Relaxed structures: GaAs0.5Sb0.5/Al0.4375Ga0.5625As0.25Sb0.75 on InAs(001)

Each layer is strained to the substrate's lattice, and an alloy is one quasirandom cell.

A superlattice of the two layers (Al12As19Ga36Sb29), relaxed in r2SCAN:
96
Lattice="8.6069 0 0 0 8.6069 0 0 0 34.8917" pbc="T T T"
Ga 8.537 4.295 0.714
Ga 8.593 0.004 0.82
Ga 4.382 4.31 0.777
Ga 4.313 8.601 0.875
As 6.482 4.297 2.14
As 2.127 0.009 2.18
As 6.475 -0.001 2.182
Sb 2.132 4.311 2.204
Ga 6.474 2.143 3.518
Ga 6.535 6.454 3.479
Ga 2.136 2.047 3.615
Ga 2.055 6.579 3.588
As 4.335 2.113 4.896
As 8.576 2.125 4.91
As 8.566 6.488 4.922
Sb 4.328 6.477 4.966
Ga 8.596 4.299 6.204
Ga 8.502 0.013 6.296
Ga 4.307 4.166 6.3
Ga 4.417 0.121 6.393
Sb 2.126 0.036 7.782
As 6.491 0.051 7.768
Sb 2.118 4.262 7.778
Sb 6.483 4.28 7.78
Ga 6.463 6.586 9.144
Ga 6.559 2.05 9.254
Ga 2.154 6.453 9.257
Ga 2.023 2.147 9.365
Sb 4.33 2.127 10.732
As 8.556 2.119 10.739
Sb 4.348 6.488 10.735
Sb 8.571 6.48 10.728
Ga 8.483 4.191 12.118
Ga 8.599 0.106 12.204
Ga 4.449 4.3 12.219
Ga 4.306 0.012 12.305
Sb 2.129 4.279 13.54
As 2.114 0.04 13.584
As 6.49 0.032 13.584
As 6.501 4.273 13.634
Ga 6.567 6.495 14.902
Ga 2.029 6.551 14.919
Ga 2.139 2.071 15.025
Ga 6.472 2.112 14.997
As 4.303 2.1 16.35
Sb 4.298 6.482 16.306
As 8.605 6.495 16.349
As 0.001 2.12 16.366
Al 8.604 4.308 17.614
Al 0.069 0.004 17.729
Al 4.311 4.193 17.691
Ga 4.247 0.069 17.805
As 2.132 0.007 19.158
Sb 2.13 4.299 19.172
Sb 6.479 4.3 19.224
Sb 6.472 0.011 19.26
Al 2.129 2.039 20.601
Ga 2.142 6.557 20.601
Al 6.479 2.16 20.801
Ga 6.463 6.458 20.774
Sb 4.238 2.139 22.217
Sb 4.243 6.472 22.21
Sb 0.073 2.137 22.266
Sb 0.061 6.473 22.257
Ga 4.182 4.307 23.738
Ga 0.112 0.012 23.811
Ga 4.195 0 23.76
Al 0.145 4.292 23.811
As 2.178 0.012 25.215
Sb 6.433 0.013 25.2
As 2.19 4.29 25.223
Sb 6.427 4.29 25.21
Ga 2.171 6.46 26.523
Al 2.25 2.149 26.589
Ga 6.445 6.475 26.698
Ga 6.346 2.131 26.769
Sb 0.045 2.137 28.122
As 4.237 2.125 28.127
Sb 0.059 6.474 28.123
Sb 4.249 6.464 28.137
Al 4.266 4.186 29.538
Ga 4.183 0.08 29.607
Al 0.024 4.303 29.636
Al 0.144 0.006 29.703
Sb 6.432 0.014 31.049
As 2.184 0.013 31.142
Sb 6.421 4.296 31.105
Sb 2.176 4.289 31.165
Al 2.166 2.036 32.606
Al 6.435 2.124 32.637
Ga 6.422 6.492 32.599
Ga 2.181 6.552 32.59
Sb 8.605 2.11 34.133
Sb 8.597 6.491 34.111
Sb 4.3 2.116 34.195
Sb 4.31 6.491 34.172
